Relaxed crystal structures

HoPd2Si2 (I4/mmm), relaxed in r2SCAN:
{"group": "I4/mmm", "cell": {"a": 4.116, "c": 9.926}, "sites": [["Ho", "2a", 0, 0, 0], ["Pd", "4d", 0, 0.5, 0.25], ["Si", "4e", 0, 0, 0.3837]]}

HoPd2Sn (Fm-3m), relaxed in r2SCAN:
{"group": "Fm-3m", "cell": {"a": 6.723}, "sites": [["Ho", "4a", 0, 0, 0], ["Sn", "4b", 0.5, 0.5, 0.5], ["Pd", "8c", 0.25, 0.25, 0.25]]}

HoPd2Pb (Fm-3m), relaxed in r2SCAN:
{"group": "Fm-3m", "cell": {"a": 6.815}, "sites": [["Ho", "4a", 0, 0, 0], ["Pb", "4b", 0.5, 0.5, 0.5], ["Pd", "8c", 0.25, 0.25, 0.25]]}

HoPd2Bi (Fm-3m), relaxed in r2SCAN:
{"group": "Fm-3m", "cell": {"a": 6.866}, "sites": [["Ho", "4a", 0, 0, 0], ["Bi", "4b", 0.5, 0.5, 0.5], ["Pd", "8c", 0.25, 0.25, 0.25]]}

HoPd2Tl (Fm-3m), relaxed in r2SCAN:
{"group": "Fm-3m", "cell": {"a": 6.77}, "sites": [["Ho", "4a", 0, 0, 0], ["Tl", "4b", 0.5, 0.5, 0.5], ["Pd", "8c", 0.25, 0.25, 0.25]]}

HoPd2In (Fm-3m), relaxed in r2SCAN:
{"group": "Fm-3m", "cell": {"a": 6.722}, "sites": [["Ho", "4a", 0, 0, 0], ["In", "4b", 0.5, 0.5, 0.5], ["Pd", "8c", 0.25, 0.25, 0.25]]}

HoPdPb (P-62m), relaxed in r2SCAN:
{"group": "P-62m", "cell": {"a": 7.719, "c": 3.899}, "sites": [["Ho", "3g", 0.5991, 0, 0.5], ["Pb", "3f", 0.2663, 0, 0], ["Pd", "2c", "1/3", "2/3", 0], ["Pd", "1b", 0, 0, 0.5]]}

HoPd2Pb (P63/mmc), relaxed in r2SCAN:
{"group": "P6_3/mmc", "cell": {"a": 4.651, "c": 8.825}, "sites": [["Pb", "2a", 0, 0, 0], ["Ho", "2c", "1/3", "2/3", 0.25], ["Pd", "4f", "1/3", "2/3", 0.5893]]}

HoPd2Pb (Pmmn), relaxed in r2SCAN:
{"group": "Pmmn", "origin": 2, "cell": {"a": 4.82, "b": 6.78, "c": 4.843}, "sites": [["Ho", "2a", 0.25, 0.25, 0.2441], ["Pd", "4e", 0.25, 0.0035, 0.7384], ["Pb", "2b", 0.25, 0.75, 0.2445]]}

HoPd2Pb (P63/mmc), relaxed in r2SCAN:
{"group": "P6_3/mmc", "cell": {"a": 4.705, "c": 16.955}, "sites": [["Ho", "2a", 0, 0, 0], ["Ho", "2c", "1/3", "2/3", 0.25], ["Pd", "4f", "1/3", "2/3", 0.0695], ["Pb", "4f", "1/3", "2/3", 0.6218], ["Pd", "4e", 0, 0, 0.1679]]}
